Relaxed surfaces of Ag3AuCu8O6 (P-1)

Miller indices refer to the conventional cell with roughly a = 4.5 Å, b = 4.5 Å, c = 13.6 Å, alpha = 80.5°, beta = 79.7°, gamma = 80.2°. A slab's termination, or an adsorbate's site, needn't be the most stable one. Unless it was free, the lattice is the bulk crystal's, which may come from another functional.

A (113) slab (12 Ag, 4 Au, 32 Cu and 24 O atoms), relaxed in r2SCAN+U:
72
Lattice="5.7767 0 0 2.914 15.0221 0 0 0 25.1595" pbc="T T F"
O 5.827 3.268 7.143
O 5.682 13.385 7.22
O 2.733 8.472 7.257
Ag 2.798 1.666 8.008
Cu 5.745 1.653 7.977
Cu 1.351 4.198 8.017
Au 4.28 4.207 8.004
Cu 5.649 11.769 8.044
Cu 4.266 14.189 8.019
Cu 7.097 14.189 8.015
Ag 5.656 6.789 8.113
Cu 2.708 6.854 8.072
Cu 4.151 9.263 8.061
Cu 7.089 9.261 8.062
Ag 2.769 11.74 8.095
O 8.567 15.012 8.747
O 2.688 5.174 8.829
O 5.62 10.09 8.797
O 2.836 1.628 10.283
O 5.569 6.839 10.371
O 2.706 11.741 10.352
Ag 5.602 0.003 10.952
Ag 2.683 5.172 11.038
Ag 5.584 10.099 10.995
Au 1.269 2.583 11.142
Cu 5.666 15.01 11.114
Cu 4.15 2.582 11.154
Cu 5.529 5.205 11.201
Cu 4.127 7.634 11.185
Cu 7.008 7.632 11.187
Cu 2.692 10.101 11.178
Cu 4.14 12.556 11.154
Cu 7.049 12.559 11.156
O 5.592 13.369 11.931
O 5.478 3.544 12
O 2.678 8.445 11.976
O 2.634 5.187 13.229
O 5.547 10.111 13.183
O 8.524 15.012 13.16
Cu 1.162 0.951 14.005
Au 4.043 0.951 14.018
Cu 2.559 3.546 14.046
Cu 1.177 5.997 14.003
Cu 4.085 6 14.005
Cu 5.533 8.454 13.981
Cu 4.098 10.922 13.974
Cu 6.994 10.924 13.972
Cu 2.696 13.351 13.958
Ag 5.542 13.384 14.122
Ag 5.486 3.531 14.207
Ag 2.642 8.457 14.165
O 5.52 6.815 14.807
O 2.657 11.717 14.789
O 2.476 1.905 14.876
O 5.537 13.382 16.331
O 5.435 3.544 16.412
O 2.606 8.466 16.362
Ag 2.569 11.766 17.047
Cu 1.128 4.367 17.145
Cu 3.96 4.367 17.141
Cu 2.577 6.787 17.116
Ag 5.457 6.816 17.065
Cu 4.074 9.293 17.098
Cu 6.914 9.295 17.097
Cu 5.517 11.701 17.087
Cu 6.875 14.357 17.142
Ag 2.514 1.868 17.152
Cu 5.343 1.88 17.182
Au 3.946 14.349 17.155
O 2.544 5.17 17.939
O 5.493 10.084 17.902
O 5.261 0.266 18.016
